Relaxed crystal structures

CsCrSnSe4 (Pm), relaxed in r2SCAN+rVV10:
{"group": "Pm", "cell": {"a": 6.494, "b": 3.844, "c": 8.819, "beta": 105.02}, "sites": [["Cs", "1a", 0, 0, 0], ["Cr", "1a", 0.1329, 0, 0.5044], ["Sn", "1b", 0.6348, 0.5, 0.5052], ["Se", "1a", 0.5137, 0, 0.6817], ["Se", "1a", 0.7504, 0, 0.3272], ["Se", "1b", 0.0425, 0.5, 0.6698], ["Se", "1b", 0.2282, 0.5, 0.3404]]}

KCrSnS4 (Pm), relaxed in r2SCAN+rVV10:
{"group": "Pm", "cell": {"a": 6.193, "b": 3.644, "c": 7.799, "beta": 106.16}, "sites": [["K", "1a", 0, 0, 0], ["Cr", "1a", 0.1403, 0, 0.5072], ["Sn", "1b", 0.6405, 0.5, 0.5025], ["S", "1a", 0.5279, 0, 0.6926], ["S", "1a", 0.7549, 0, 0.315], ["S", "1b", 0.0508, 0.5, 0.6842], ["S", "1b", 0.2295, 0.5, 0.3287]]}

Cu2CrSnS4 (I-42m), relaxed in r2SCAN+rVV10:
{"group": "I-42m", "cell": {"a": 5.593, "c": 10.181}, "sites": [["Cr", "2a", 0, 0, 0], ["Sn", "2b", 0, 0, 0.5], ["Cu", "4d", 0, 0.5, 0.25], ["S", "8i", 0.2462, 0.2462, 0.1334]]}

Cs2CrSnBr6 (P4/mmm), relaxed in r2SCAN+rVV10:
{"group": "P4/mmm", "cell": {"a": 7.747, "c": 5.631}, "sites": [["Cs", "2e", 0, 0.5, 0.5], ["Cr", "1a", 0, 0, 0], ["Sn", "1c", 0.5, 0.5, 0], ["Br", "1b", 0, 0, 0.5], ["Br", "1d", 0.5, 0.5, 0.5], ["Br", "4j", 0.2359, 0.2359, 0]]}

LiCrSnSe4 (P2/m), relaxed in r2SCAN+rVV10:
{"group": "P2/m", "cell": {"a": 6.525, "b": 3.765, "c": 6.349, "beta": 91.55}, "sites": [["Li", "1a", 0, 0, 0], ["Cr", "1c", 0, 0, 0.5], ["Sn", "1h", 0.5, 0.5, 0.5], ["Se", "2m", 0.3257, 0, 0.7358], ["Se", "2n", 0.8533, 0.5, 0.7281]]}

LiCrSn2Se6 (P-31m), relaxed in r2SCAN+rVV10:
{"group": "P-31m", "cell": {"a": 6.564, "c": 6.398}, "sites": [["Cr", "1a", 0, 0, 0], ["Li", "1b", 0, 0, 0.5], ["Sn", "2c", "1/3", "2/3", 0], ["Se", "6k", 0.3192, 0, 0.2343]]}

TlCrSn2Se6 (P-31m), relaxed in r2SCAN+rVV10:
{"group": "P-31m", "cell": {"a": 6.575, "c": 7.999}, "sites": [["Cr", "1a", 0, 0, 0], ["Tl", "1b", 0, 0, 0.5], ["Sn", "2c", "1/3", "2/3", 0], ["Se", "6k", 0.3181, 0, 0.1867]]}

InCrSn2Se6 (P-31m), relaxed in r2SCAN+rVV10:
{"group": "P-31m", "cell": {"a": 6.74, "c": 6.77}, "sites": [["Cr", "1a", 0, 0, 0], ["In", "1b", 0, 0, 0.5], ["Sn", "2c", "1/3", "2/3", 0], ["Se", "6k", 0.3075, 0, 0.222]]}

TlCrSn2S6 (P-31m), relaxed in r2SCAN+rVV10:
{"group": "P-31m", "cell": {"a": 6.275, "c": 7.797}, "sites": [["Cr", "1a", 0, 0, 0], ["Tl", "1b", 0, 0, 0.5], ["Sn", "2c", "1/3", "2/3", 0], ["S", "6k", 0.3184, 0, 0.1793]]}

TlCrSn2Se6 (C2/m), relaxed in r2SCAN+rVV10:
{"group": "C2/m", "cell": {"a": 6.563, "b": 11.387, "c": 7.972, "beta": 104.92}, "sites": [["Cr", "2a", 0, 0, 0], ["Tl", "2d", 0, 0.5, 0.5], ["Sn", "4g", 0, 0.3356, 0], ["Se", "4i", 0.7475, 0, 0.1963], ["Se", "8j", 0.2167, 0.159, 0.194]]}

LiCrSn2Se6 (C2/m), relaxed in r2SCAN+rVV10:
{"group": "C2/m", "cell": {"a": 6.488, "b": 11.406, "c": 6.734, "beta": 107.9}, "sites": [["Cr", "2a", 0, 0, 0], ["Li", "2d", 0, 0.5, 0.5], ["Sn", "4g", 0, 0.3369, 0], ["Se", "4i", 0.7603, 0, 0.2404], ["Se", "8j", 0.2339, 0.1577, 0.2337]]}

TlCrSn2Se6 (Cmcm), relaxed in r2SCAN+rVV10:
{"group": "Cmcm", "cell": {"a": 11.381, "b": 6.558, "c": 15.496}, "sites": [["Cr", "4a", 0, 0, 0], ["Sn", "8e", 0.3357, 0, 0], ["Tl", "4c", 0, 0.3413, 0.25], ["Se", "8f", 0, 0.686, 0.0977], ["Se", "16h", 0.1589, 0.1563, 0.0964]]}

TlCrSn2Se6 (C2/m), relaxed in r2SCAN+rVV10:
{"group": "C2/m", "cell": {"a": 19.689, "b": 3.818, "c": 7.909, "beta": 105.9}, "sites": [["Cr", "2a", 0, 0, 0], ["Tl", "2d", 0, 0.5, 0.5], ["Sn", "4i", 0.3318, 0, -0.0133], ["Se", "4i", 0.9136, 0, 0.1901], ["Se", "4i", 0.5712, 0, 0.1888], ["Se", "4i", 0.2492, 0, 0.2121]]}
